Relaxed structures: Fm-3m Au(111) on P-6m2 WC(11-20)

4 cells of Au(111) on 2 of WC(11-20), with [1-10] along [0001]; the film is strained by −0.1% and −2.6% in the plane and +1.8% along its normal. The learned potential PET-MAD placed the film on the substrate, for up to three pairs of terminations. DFT then relaxed up to 6 Å on each side of the interface, with the rest of the substrate held and the rest of the film rigid, and the same atoms of each slab alone.

The interface (20 Au, 16 C and 16 W atoms), relaxed in r2SCAN+rVV10:
52
Lattice="-5.6658 0 0 -2.8329 -5.0315 0 0 0 35.84" pbc="T T F"
C -7.081 -4.07 6.989
C -4.248 -4.07 6.989
W -5.666 -2.609 6.956
W -2.833 -2.609 6.956
W -5.665 -5.025 8.253
W -2.832 -5.025 8.253
C -4.25 -1.667 8.284
C -1.417 -1.667 8.284
C -7.084 -4.196 9.754
C -4.251 -4.196 9.754
W -5.666 -2.506 9.754
W -2.833 -2.506 9.754
C -4.252 -1.681 11.203
C -1.419 -1.681 11.203
W -5.665 0 11.198
W -2.832 0 11.198
C -7.084 -4.187 12.649
C -4.251 -4.187 12.649
W -5.668 -2.511 12.655
W -2.835 -2.511 12.655
W -5.665 -5.017 14.1
W -2.832 -5.017 14.1
C -4.254 -1.667 14.1
C -1.421 -1.667 14.1
C -7.083 -4.164 15.567
C -4.25 -4.164 15.567
W -5.666 -2.498 15.558
W -2.833 -2.498 15.559
C -4.279 -1.518 16.816
C -1.445 -1.518 16.815
W -8.493 -5.029 16.985
W -5.66 -5.03 16.984
Au -4.952 -2.514 18.582
Au -2.119 -2.514 18.585
Au -7.002 -4.943 19.404
Au -4.169 -4.943 19.403
Au -4.193 -1.917 21.437
Au -1.36 -1.919 21.432
Au -5.617 -4.387 21.741
Au -2.784 -4.387 21.741
Au -7.079 -3.55 24.034
Au -4.246 -3.55 24.034
Au -5.662 -1.035 24.034
Au -2.829 -1.035 24.034
Au -5.661 -2.711 26.454
Au -2.828 -2.711 26.454
Au -4.244 -0.195 26.454
Au -1.412 -0.195 26.454
Au -5.659 -4.38 28.936
Au -2.826 -4.38 28.936
Au -4.242 -1.865 28.936
Au -1.41 -1.865 28.936

The slab of P-6m2 WC(11-20) alone (16 C and 16 W atoms), relaxed in r2SCAN+rVV10:
32
Lattice="-5.6658 0 0 -2.8329 -5.0315 0 0 0 23.04" pbc="T T F"
W -5.666 -2.609 6.544
W -2.833 -2.609 6.544
C -7.081 -4.07 6.577
C -4.248 -4.07 6.577
W -5.665 -5.025 7.841
W -2.832 -5.025 7.841
C -4.25 -1.667 7.873
C -1.417 -1.667 7.873
C -7.084 -4.196 9.342
C -4.251 -4.196 9.342
W -5.666 -2.506 9.342
W -2.833 -2.506 9.342
C -4.252 -1.681 10.791
C -1.419 -1.681 10.791
W -5.665 0 10.787
W -2.832 0 10.787
C -7.082 -4.191 12.235
C -4.249 -4.191 12.235
W -5.666 -2.517 12.244
W -2.833 -2.517 12.244
W -5.665 -5.028 13.688
W -2.833 -5.028 13.688
C -4.25 -1.676 13.689
C -1.417 -1.676 13.689
C -7.082 -4.173 15.153
C -4.249 -4.173 15.153
W -5.668 -2.512 15.154
W -2.835 -2.512 15.154
C -4.25 -1.544 16.449
C -1.417 -1.544 16.449
W -5.666 -0.086 16.504
W -2.833 -0.086 16.504

The strained slab of Fm-3m Au(111) alone (20 Au atoms), relaxed in r2SCAN+rVV10:
20
Lattice="-5.6658 0 0 -2.8329 -5.0315 0 0 0 23.04" pbc="T T F"
Au -7.138 -4.915 6.726
Au -4.306 -4.915 6.726
Au -5.722 -2.399 6.726
Au -2.889 -2.399 6.726
Au -5.693 -4.042 9.146
Au -2.86 -4.042 9.146
Au -4.277 -1.526 9.146
Au -1.444 -1.526 9.146
Au -7.083 -3.183 11.522
Au -4.25 -3.183 11.522
Au -5.667 -0.667 11.522
Au -2.834 -0.667 11.522
Au -7.082 -4.859 13.941
Au -4.249 -4.859 13.941
Au -5.665 -2.343 13.941
Au -2.833 -2.343 13.941
Au -5.663 -4.012 16.423
Au -2.831 -4.012 16.423
Au -4.247 -1.497 16.423
Au -1.414 -1.497 16.423
